Relaxed surfaces of Ni7B3 (P63mc)

Miller indices refer to the conventional cell with roughly a = 7.0 Å, c = 4.4 Å. A slab's termination, or an adsorbate's site, needn't be the most stable one. Unless it was free, the lattice is the bulk crystal's, which may come from another functional.

A (30-31) slab (36 B and 84 Ni atoms), relaxed in r2SCAN with the first 48 atoms held:
120
Lattice="6.9145 0 0 3.4572 14.2758 0 0 0 25.0548" pbc="T T F"
Ni 6.914 5.594 10.529
Ni 3.457 7.003 10.614
Ni 3.457 14.128 10.64
B 6.914 1.834 10.696
Ni 4.741 9.274 10.847
Ni 9.088 9.274 10.847
B 5.417 13.674 10.817
B 8.412 13.674 10.817
Ni 3.457 2.796 11.435
Ni 2.183 5.057 11.669
Ni 4.731 5.057 11.669
Ni 3.457 0.21 11.86
Ni 6.914 12.085 11.908
B 5.417 10.764 11.966
B 8.412 10.764 11.966
Ni 5.641 7.238 12.099
Ni 8.188 7.238 12.099
B 3.457 8.329 12.087
Ni 1.284 1.502 12.219
Ni 5.631 1.502 12.219
Ni 6.914 9.515 12.341
Ni 3.457 10.924 12.426
Ni 6.914 3.774 12.452
B 6.914 5.755 12.508
B 1.96 3.32 12.629
B 4.954 3.32 12.629
Ni 4.741 13.196 12.659
Ni 9.088 13.196 12.659
Ni 3.457 6.717 13.247
Ni 2.183 8.979 13.481
Ni 4.731 8.979 13.481
Ni 3.457 1.73 13.72
Ni 3.457 4.132 13.672
B 1.96 0.41 13.778
B 4.954 0.41 13.778
Ni 5.641 11.16 13.911
Ni 8.188 11.16 13.911
B 3.457 12.25 13.899
Ni 5.631 5.424 14.031
Ni 8.198 5.424 14.031
Ni 6.914 0.569 14.238
Ni 6.914 13.436 14.153
Ni 6.914 7.695 14.264
B 6.914 9.676 14.32
B 1.96 7.241 14.441
B 4.954 7.241 14.441
Ni 1.284 2.841 14.471
Ni 5.631 2.841 14.471
Ni 6.914 13.407 7.28
Ni 2.138 1.469 7.45
Ni 4.777 1.469 7.45
Ni 6.914 9.216 7.913
Ni 5.546 11.491 8.148
Ni 8.283 11.491 8.148
B 1.553 3.123 8.333
B 5.361 3.123 8.333
Ni 6.914 4.259 8.36
Ni 6.914 6.654 8.389
B 3.457 0.575 8.51
Ni 4.692 13.683 8.504
Ni 9.137 13.683 8.504
Ni 2.177 7.928 8.65
Ni 4.737 7.928 8.65
B 3.457 12.117 8.559
Ni 6.914 1.785 8.681
Ni 3.457 3.046 8.881
Ni 3.457 10.188 8.886
Ni 2.146 5.283 9.001
Ni 4.769 5.283 9.001
B 5.398 9.731 8.962
B 8.431 9.731 8.962
Ni 6.914 13.138 9.636
Ni 2.136 1.135 9.918
Ni 4.778 1.135 9.918
Ni 6.914 10.583 10.039
B 5.418 6.829 10.076
B 8.411 6.829 10.076
Ni 6.914 8.187 10.141
Ni 1.275 3.321 10.316
Ni 5.64 3.321 10.316
B 3.457 4.487 10.252
Ni 4.712 11.863 10.409
Ni 9.117 11.863 10.409
Ni 3.457 10.7 15.1
Ni 4.751 12.904 15.265
Ni 9.078 12.904 15.265
Ni 3.457 8.105 15.446
B 1.984 4.341 15.547
B 4.93 4.341 15.547
Ni 3.457 5.686 15.512
Ni 2.169 0.83 15.711
Ni 4.746 0.83 15.711
B 6.914 1.937 15.791
Ni 3.457 3.083 15.934
Ni 5.61 9.448 15.892
Ni 8.219 9.448 15.892
Ni 6.914 4.316 16.018
Ni 6.914 11.587 16.002
B 6.914 13.59 16.111
Ni 5.694 6.822 16.329
Ni 8.135 6.822 16.329
B 5.001 11.235 16.518
B 8.828 11.235 16.518
Ni 6.914 0.288 16.969
Ni 1.321 2.525 17.236
Ni 5.593 2.525 17.236
B 2.14 8.262 17.184
B 4.774 8.262 17.184
Ni 3.457 12.137 17.223
Ni 3.457 9.694 17.295
Ni 2.094 4.807 17.435
Ni 4.821 4.807 17.435
B 6.914 5.62 17.369
Ni 5.66 13.201 17.532
Ni 8.168 13.201 17.532
Ni 3.457 6.995 17.639
B 1.646 0.716 17.834
B 5.268 0.716 17.834
Ni 3.457 1.374 17.864
B 3.457 3.332 17.854
